Relaxed structures from a DFT study of a neutral S atom on C's site in H-covered 4H-SiC(000-1)

They can include metastable forms, forms that only their symmetry keeps from distorting, and reference structures, such as a clean host or a free molecule. Many lattices were held, and may come from another functional. Learned potentials proposed many of the starting structures, and made any amorphous part.

A slab (59 C, 24 H, 1 S and 60 Si atoms), relaxed in r2SCAN+rVV10 with the first 36 atoms held:
144
Lattice="10.6518 0 0 -5.3259 9.2247 0 0 0 25" pbc="T T F"
H 1.775 0 6
H 7.101 0 6
H -0.888 1.538 6
H 4.438 1.538 6
H 1.775 3.075 6
H 7.101 3.075 6
H -0.888 4.612 6
H 4.438 4.612 6
H -3.551 6.15 6
H 1.775 6.15 6
H -0.888 7.687 6
H 4.438 7.687 6
Si 1.775 0 7.49
Si 7.101 0 7.49
Si -0.888 1.538 7.49
Si 4.438 1.538 7.49
Si 1.775 3.075 7.49
Si 7.101 3.075 7.49
Si -0.888 4.612 7.49
Si 4.438 4.612 7.49
Si -3.551 6.15 7.49
Si 1.775 6.15 7.49
Si -0.888 7.687 7.49
Si 4.438 7.687 7.49
C 3.551 0 8.117
C 8.877 0 8.117
C 0.888 1.538 8.117
C 6.213 1.538 8.117
C -1.775 3.075 8.117
C 3.551 3.075 8.117
C 0.888 4.612 8.117
C 6.213 4.612 8.117
C -1.775 6.15 8.117
C 3.551 6.15 8.117
C -4.438 7.687 8.117
C 0.888 7.687 8.117
Si 3.551 0 9.999
Si 0.888 1.538 9.999
Si 6.214 1.538 10
Si -1.776 3.076 10.001
Si 3.552 3.077 10
Si 0.888 4.613 10
Si 6.213 4.613 10.001
Si -1.777 6.149 10
Si 3.551 6.149 10.001
Si 0.889 7.687 10.001
Si 6.212 7.686 10
Si 3.551 9.223 10
C 0 -0.001 10.624
C 5.327 0 10.625
C 2.664 1.54 10.625
C 7.99 1.537 10.625
C 0 3.076 10.625
C 5.327 3.076 10.627
C 2.663 4.614 10.627
C 7.986 4.612 10.631
C 5.325 6.148 10.632
C -0.001 6.15 10.625
C -2.664 7.687 10.624
C 2.665 7.684 10.632
Si 5.327 0.001 12.513
Si 2.665 1.541 12.514
Si 7.99 1.537 12.514
Si 0 3.077 12.514
Si 5.327 3.078 12.518
Si 2.664 4.615 12.517
Si 7.983 4.612 12.525
Si 5.324 6.147 12.525
Si -0.001 6.151 12.514
Si -2.665 7.686 12.512
Si 2.666 7.683 12.526
Si 5.325 9.223 12.511
C 8.877 0 13.149
C 0.887 1.536 13.14
C 6.215 1.539 13.145
C -1.775 3.075 13.149
C 3.554 3.082 13.149
C 0.888 4.615 13.145
C -1.776 6.151 13.149
C -4.439 7.687 13.147
C 0.887 7.688 13.149
C -1.777 9.224 13.14
C 6.205 4.611 13.172
C 3.554 6.142 13.172
Si 8.876 0.002 15.031
Si 0.886 1.532 15.018
Si 6.216 1.541 15.026
Si -1.773 3.077 15.03
Si 3.554 3.081 15.031
Si 0.889 4.616 15.026
Si -1.774 6.151 15.031
Si -4.439 7.687 15.028
Si 0.887 7.691 15.03
Si -1.78 9.221 15.018
Si 6.202 4.608 15.068
Si 3.552 6.138 15.068
C 4.433 1.533 15.628
C 1.773 3.068 15.628
C 1.774 -0.001 15.655
C 7.099 0.005 15.658
C -0.884 1.539 15.658
C 7.106 3.074 15.665
C -0.883 4.613 15.658
C -3.549 6.154 15.66
C 1.771 6.154 15.665
C -0.889 7.692 15.658
C 4.44 7.691 15.66
C 4.427 4.593 15.762
Si 7.081 0.026 17.546
Si -0.874 1.555 17.546
Si 4.364 1.577 17.5
Si 1.845 3.032 17.5
Si -0.856 4.608 17.545
Si -3.532 6.163 17.544
Si -0.88 7.708 17.546
Si 4.439 7.711 17.544
Si -3.554 9.22 17.545
Si 7.107 3.086 17.551
Si 1.781 6.161 17.551
Si 4.442 4.621 17.752
C 3.539 0.022 18.14
C 8.869 0.029 18.142
C 0.911 1.539 18.14
C 6.16 1.579 18.127
C -1.763 3.084 18.145
C 0.949 4.588 18.127
C -1.748 6.158 18.142
C -4.437 7.691 18.143
C 0.888 7.703 18.145
C 6.262 4.631 18.17
C 3.542 6.202 18.17
H 3.549 0.049 19.241
H 8.873 0.023 19.245
H 0.93 1.561 19.241
H 6.125 1.582 19.226
H -1.761 3.081 19.248
H 0.969 4.558 19.226
H -1.755 6.159 19.245
H -4.435 7.695 19.246
H 0.885 7.703 19.248
H 6.347 4.621 19.267
H 3.49 6.271 19.267
S 3.776 3.472 19.679
H 4.207 4.225 20.742

A slab (59 C, 24 H, 1 S and 60 Si atoms), relaxed in r2SCAN+rVV10 with the first 36 atoms held:
144
Lattice="10.6518 0 0 -5.3259 9.2247 0 0 0 25" pbc="T T F"
H 1.775 0 6
H 7.101 0 6
H -0.888 1.538 6
H 4.438 1.538 6
H 1.775 3.075 6
H 7.101 3.075 6
H -0.888 4.612 6
H 4.438 4.612 6
H -3.551 6.15 6
H 1.775 6.15 6
H -0.888 7.687 6
H 4.438 7.687 6
Si 1.775 0 7.49
Si 7.101 0 7.49
Si -0.888 1.538 7.49
Si 4.438 1.538 7.49
Si 1.775 3.075 7.49
Si 7.101 3.075 7.49
Si -0.888 4.612 7.49
Si 4.438 4.612 7.49
Si -3.551 6.15 7.49
Si 1.775 6.15 7.49
Si -0.888 7.687 7.49
Si 4.438 7.687 7.49
C 3.551 0 8.117
C 8.877 0 8.117
C 0.888 1.538 8.117
C 6.213 1.538 8.117
C -1.775 3.075 8.117
C 3.551 3.075 8.117
C 0.888 4.612 8.117
C 6.213 4.612 8.117
C -1.775 6.15 8.117
C 3.551 6.15 8.117
C -4.438 7.687 8.117
C 0.888 7.687 8.117
Si 3.549 0.001 10
Si 0.888 1.535 9.999
Si 6.213 1.54 10
Si -1.771 3.076 9.999
Si 3.545 3.085 10.01
Si 0.895 4.615 10.005
Si 6.215 4.611 9.999
Si -1.774 6.148 9.998
Si 3.545 6.144 10.005
Si 0.887 7.689 9.998
Si 6.211 7.684 9.999
Si 3.552 9.222 9.998
C 5.324 0.003 10.635
C 2.661 1.533 10.628
C 7.992 1.537 10.626
C 0.002 3.071 10.625
C 5.331 3.075 10.628
C -2.661 4.61 10.631
C 2.658 4.62 10.639
C 5.329 6.146 10.625
C -0.002 6.157 10.623
C -2.664 7.684 10.626
C 2.658 7.693 10.623
C -5.325 9.222 10.631
Si 2.665 1.535 12.515
Si 8.014 1.535 12.508
Si -0.001 3.082 12.512
Si 5.327 3.072 12.516
Si 7.991 4.606 12.521
Si -0.012 6.144 12.51
Si 5.321 6.154 12.512
Si -2.674 7.664 12.509
Si 2.674 7.694 12.51
Si -5.321 9.22 12.521
Si 0.007 9.213 12.522
Si 2.652 4.632 12.574
C 6.231 1.531 13.149
C 3.567 3.048 13.099
C 0.849 4.617 13.127
C 3.566 6.186 13.126
C -1.778 9.207 13.149
C 8.884 0.003 13.158
C 0.894 1.538 13.163
C -1.772 3.07 13.159
C 6.211 4.607 13.163
C -1.781 6.145 13.158
C -4.435 7.682 13.158
C 0.89 7.683 13.161
Si 3.239 3.614 14.83
Si 0.892 1.532 15.047
Si 6.449 1.533 14.978
Si -1.725 3.08 15.039
Si 0.962 4.631 15.007
Si 6.216 4.606 15.047
Si -1.771 6.106 15.038
Si 3.497 6.093 15.006
Si 6.184 7.646 15.039
Si 0.891 7.682 15.044
Si -1.889 9.018 14.977
Si 3.587 9.199 15.038
C -0.877 1.523 15.677
S 4.415 1.579 15.743
C 1.722 3.045 15.733
C 7.142 3.08 15.689
C -0.862 4.609 15.668
C 4.491 4.643 15.732
C 7.109 6.134 15.677
C 1.752 6.189 15.716
C -0.888 7.65 15.687
C 4.428 7.662 15.667
C -3.575 9.193 15.689
C 1.808 9.207 15.686
Si -0.872 4.603 17.548
Si 4.439 7.668 17.547
Si -0.877 1.524 17.564
Si 1.766 3.063 17.597
Si 7.124 3.076 17.582
Si 4.454 4.614 17.597
Si 1.776 6.149 17.586
Si 7.108 6.134 17.564
Si -0.881 7.663 17.579
Si -3.563 9.206 17.582
Si 1.793 9.207 17.579
Si 4.446 1.524 17.933
C 0.889 1.517 18.193
C -1.756 3.065 18.165
C 0.891 4.608 18.187
C 6.231 4.601 18.193
C -1.769 6.132 18.166
C 3.553 6.145 18.187
C 0.888 7.688 18.19
C 6.213 7.666 18.165
C 3.563 9.21 18.165
C 6.266 1.529 18.251
C 3.538 3.097 18.269
C -1.794 9.175 18.251
H 0.866 1.488 19.296
H 6.437 1.533 19.342
H -1.74 3.074 19.268
H 0.865 4.62 19.289
H 6.268 4.606 19.296
H -1.768 6.119 19.268
H 3.556 6.173 19.289
H 0.871 7.719 19.293
H 6.197 7.657 19.267
H -1.883 9.029 19.341
H 3.574 9.202 19.268
H 3.454 3.242 19.36

A slab (59 C, 24 H, 1 S and 60 Si atoms), relaxed in r2SCAN+rVV10 with the first 36 atoms held:
144
Lattice="10.6518 0 0 -5.3259 9.2247 0 0 0 25" pbc="T T F"
H 1.775 0 6
H 7.101 0 6
H -0.888 1.538 6
H 4.438 1.538 6
H 1.775 3.075 6
H 7.101 3.075 6
H -0.888 4.612 6
H 4.438 4.612 6
H -3.551 6.15 6
H 1.775 6.15 6
H -0.888 7.687 6
H 4.438 7.687 6
Si 1.775 0 7.49
Si 7.101 0 7.49
Si -0.888 1.538 7.49
Si 4.438 1.538 7.49
Si 1.775 3.075 7.49
Si 7.101 3.075 7.49
Si -0.888 4.612 7.49
Si 4.438 4.612 7.49
Si -3.551 6.15 7.49
Si 1.775 6.15 7.49
Si -0.888 7.687 7.49
Si 4.438 7.687 7.49
C 3.551 0 8.117
C 8.877 0 8.117
C 0.888 1.538 8.117
C 6.213 1.538 8.117
C -1.775 3.075 8.117
C 3.551 3.075 8.117
C 0.888 4.612 8.117
C 6.213 4.612 8.117
C -1.775 6.15 8.117
C 3.551 6.15 8.117
C -4.438 7.687 8.117
C 0.888 7.687 8.117
Si 8.878 -0.001 10.002
Si 0.869 1.536 9.997
Si 6.228 1.528 9.987
Si 3.557 3.076 10.016
Si 8.871 3.075 10.007
Si 0.869 4.614 9.997
Si 6.228 4.622 9.987
Si -1.774 6.151 10.002
Si 3.557 6.166 9.998
Si 0.886 7.689 10.009
Si 6.212 7.686 10.009
Si -1.769 9.209 9.998
C 5.323 0.003 10.643
C 2.652 1.522 10.621
C 7.999 1.527 10.624
C 0.003 3.075 10.645
C 5.347 3.075 10.598
C -2.653 4.623 10.623
C 2.652 4.629 10.621
C 5.323 6.148 10.644
C -0.003 6.153 10.639
C -2.665 7.683 10.638
C 2.66 7.692 10.638
C 5.323 9.223 10.639
Si 5.946 3.075 12.355
Si 2.539 1.329 12.462
Si 7.964 1.616 12.518
Si 0.003 3.074 12.546
Si 7.964 4.533 12.518
Si 2.539 4.822 12.462
Si -0.037 6.164 12.537
Si 5.316 6.158 12.547
Si -2.681 7.643 12.537
Si 2.645 7.731 12.537
Si -0.009 9.216 12.546
Si 5.289 9.211 12.537
C 8.861 0.021 13.17
C 0.861 1.519 13.18
C 6.21 1.464 13.227
C -1.719 3.074 13.212
S 3.614 3.077 13.169
C 0.861 4.631 13.18
C 6.21 4.686 13.226
C -1.791 6.128 13.17
C 3.535 6.189 13.178
C 0.873 7.683 13.172
C 6.199 7.692 13.172
C -1.791 9.186 13.178
Si 8.861 0.004 15.053
Si 0.865 1.527 15.072
Si 6.205 1.525 15.077
Si -1.766 3.075 15.067
Si 0.865 4.621 15.071
Si 6.205 4.625 15.076
Si -1.791 6.145 15.053
Si 3.535 6.159 15.07
Si 0.872 7.696 15.057
Si 6.198 7.678 15.057
Si -1.792 9.216 15.071
Si 3.532 3.075 15.333
C 4.427 1.521 15.747
C 9.752 1.529 15.708
C 1.735 3.074 15.739
C 7.091 3.075 15.696
C -0.9 4.619 15.708
C 4.428 4.629 15.747
C 1.761 6.152 15.698
C 7.094 6.155 15.71
C -0.902 7.685 15.696
C 4.424 7.689 15.696
C -3.566 9.221 15.698
C 1.767 9.219 15.709
Si 4.431 1.521 17.645
Si 9.746 1.532 17.595
Si 1.739 3.075 17.64
Si 7.091 3.075 17.588
Si -0.906 4.617 17.595
Si 4.431 4.628 17.645
Si 1.759 6.153 17.59
Si 7.093 6.154 17.595
Si -0.901 7.683 17.587
Si 4.425 7.692 17.587
Si -3.567 9.22 17.591
Si 1.767 9.22 17.595
C 0.867 1.527 18.206
C 6.211 1.536 18.206
C 3.533 3.075 18.218
C 8.864 3.075 18.19
C 0.867 4.623 18.206
C 6.211 4.613 18.206
C -1.788 6.152 18.198
C 3.531 6.162 18.204
C 0.872 7.687 18.19
C 6.197 7.686 18.19
C -1.795 9.212 18.205
C 3.537 9.222 18.198
H 0.858 1.5 19.308
H 6.241 1.539 19.308
H 3.525 3.074 19.323
H 8.86 3.075 19.293
H 0.858 4.649 19.308
H 6.241 4.61 19.308
H -1.782 6.16 19.301
H 3.515 6.193 19.307
H 0.867 7.681 19.292
H 6.193 7.692 19.293
H -1.811 9.181 19.307
H 3.543 9.214 19.301

A slab (59 C, 23 H, 1 S and 60 Si atoms, net moment 1 μB), relaxed in r2SCAN+rVV10 with the first 36 atoms held:
143
Lattice="10.6518 0 0 -5.3259 9.2247 0 0 0 25" pbc="T T F"
H 1.775 0 6
H 7.101 0 6
H -0.888 1.538 6
H 4.438 1.538 6
H 1.775 3.075 6
H 7.101 3.075 6
H -0.888 4.612 6
H 4.438 4.612 6
H -3.551 6.15 6
H 1.775 6.15 6
H -0.888 7.687 6
H 4.438 7.687 6
Si 1.775 0 7.49
Si 7.101 0 7.49
Si -0.888 1.538 7.49
Si 4.438 1.538 7.49
Si 1.775 3.075 7.49
Si 7.101 3.075 7.49
Si -0.888 4.612 7.49
Si 4.438 4.612 7.49
Si -3.551 6.15 7.49
Si 1.775 6.15 7.49
Si -0.888 7.687 7.49
Si 4.438 7.687 7.49
C 3.551 0 8.117
C 8.877 0 8.117
C 0.888 1.538 8.117
C 6.213 1.538 8.117
C -1.775 3.075 8.117
C 3.551 3.075 8.117
C 0.888 4.612 8.117
C 6.213 4.612 8.117
C -1.775 6.15 8.117
C 3.551 6.15 8.117
C -4.438 7.687 8.117
C 0.888 7.687 8.117
Si 3.552 0.002 10
Si 8.877 0.002 9.999
Si 0.889 1.54 10
Si 6.213 1.539 10
Si -1.775 3.076 9.999
Si 3.552 3.077 10
Si 0.889 4.613 10
Si 6.213 4.614 10
Si -1.774 6.151 9.999
Si 3.552 6.15 10
Si -4.437 7.689 9.999
Si 0.889 7.688 9.999
C 0.001 0.003 10.627
C 5.327 0.002 10.629
C 2.665 1.541 10.631
C 7.989 1.539 10.627
C 0.001 3.077 10.629
C 5.325 3.077 10.632
C -2.663 4.614 10.626
C 2.665 4.613 10.632
C 0.001 6.151 10.627
C 5.327 6.152 10.629
C -2.661 7.69 10.627
C 2.665 7.688 10.627
Si 2.661 1.534 12.52
Si 7.986 1.534 12.514
Si -0.003 3.072 12.517
Si 5.323 3.071 12.521
Si 2.661 4.608 12.521
Si 7.986 4.608 12.512
Si -0.001 6.145 12.514
Si 5.325 6.147 12.517
Si -2.666 7.684 12.514
Si 2.661 7.683 12.513
Si -0.001 9.221 12.516
Si 5.325 9.221 12.513
C 8.872 3.07 13.148
C -1.778 6.144 13.145
C 0.885 7.681 13.148
C 6.211 7.683 13.148
C 3.548 9.219 13.145
C 0.886 1.534 13.152
C 6.209 1.532 13.153
C 3.547 3.069 13.172
C 0.886 4.606 13.153
C 6.209 4.607 13.153
C 3.549 6.143 13.153
C -1.777 9.221 13.152
Si 0.876 1.52 15.021
Si 6.219 1.528 15.021
Si 3.546 3.068 15.046
Si 8.873 3.066 15.019
Si 0.877 4.612 15.021
Si 6.219 4.603 15.022
Si -1.779 6.141 15.015
Si 3.541 6.149 15.022
Si 0.882 7.68 15.018
Si 6.208 7.678 15.018
Si -1.783 9.206 15.021
Si 3.546 9.217 15.015
C 4.434 1.524 15.684
C 9.755 1.526 15.664
C 1.766 3.064 15.684
C 7.097 3.065 15.667
C -0.897 4.603 15.662
C 4.434 4.604 15.687
C 1.769 6.141 15.666
C 7.098 6.142 15.662
C -0.892 7.673 15.663
C 4.434 7.681 15.662
C -3.556 9.215 15.665
C 1.773 9.212 15.663
Si 4.514 1.391 17.528
Si 9.736 1.523 17.54
Si 1.611 3.067 17.528
Si 7.106 3.068 17.542
Si -0.915 4.611 17.539
Si 4.514 4.743 17.531
Si -3.537 6.16 17.539
Si 1.768 6.15 17.541
Si -0.885 7.656 17.54
Si 4.44 7.704 17.539
Si -3.559 9.21 17.54
Si 1.788 9.2 17.539
C 0.858 1.509 18.161
C 6.24 1.518 18.159
C 8.872 3.068 18.154
C 0.858 4.626 18.159
C 6.241 4.619 18.161
C -1.779 6.143 18.159
C 3.543 6.177 18.161
C 0.885 7.679 18.154
C 6.211 7.682 18.151
C -1.784 9.185 18.16
C 3.546 9.218 18.159
S 3.547 3.069 18.606
H 0.852 1.52 19.262
H 6.232 1.506 19.26
H 8.872 3.068 19.257
H 0.852 4.614 19.26
H 6.236 4.633 19.263
H -1.78 6.142 19.262
H 3.557 6.179 19.262
H 0.885 7.678 19.256
H 6.212 7.683 19.254
H -1.77 9.186 19.262
H 3.546 9.216 19.262
